Relaxed crystal structures

LaPd2O4 (I41/a), relaxed in r2SCAN:
{"group": "I4_1/a", "origin": 2, "cell": {"a": 5.935, "c": 10.306}, "sites": [["La", "4a", 0, 0.25, 0.125], ["Pd", "8d", 0, 0, 0.5], ["O", "16f", 0.1495, 0.0434, 0.3265]]}

Pd2ThO4 (I41/a), relaxed in r2SCAN:
{"group": "I4_1/a", "origin": 2, "cell": {"a": 5.948, "c": 10.121}, "sites": [["Th", "4a", 0, 0.25, 0.125], ["Pd", "8d", 0, 0, 0.5], ["O", "16f", 0.157, 0.057, 0.3224]]}

BaLa2O2 (P3m1), relaxed in r2SCAN:
{"group": "P3m1", "cell": {"a": 3.778, "c": 9.78}, "sites": [["Ba", "1a", 0, 0, 0], ["O", "1b", "1/3", "2/3", 0.1926], ["La", "1c", "2/3", "1/3", 0.3153], ["O", "1a", 0, 0, 0.4505], ["La", "1b", "1/3", "2/3", 0.6118]]}
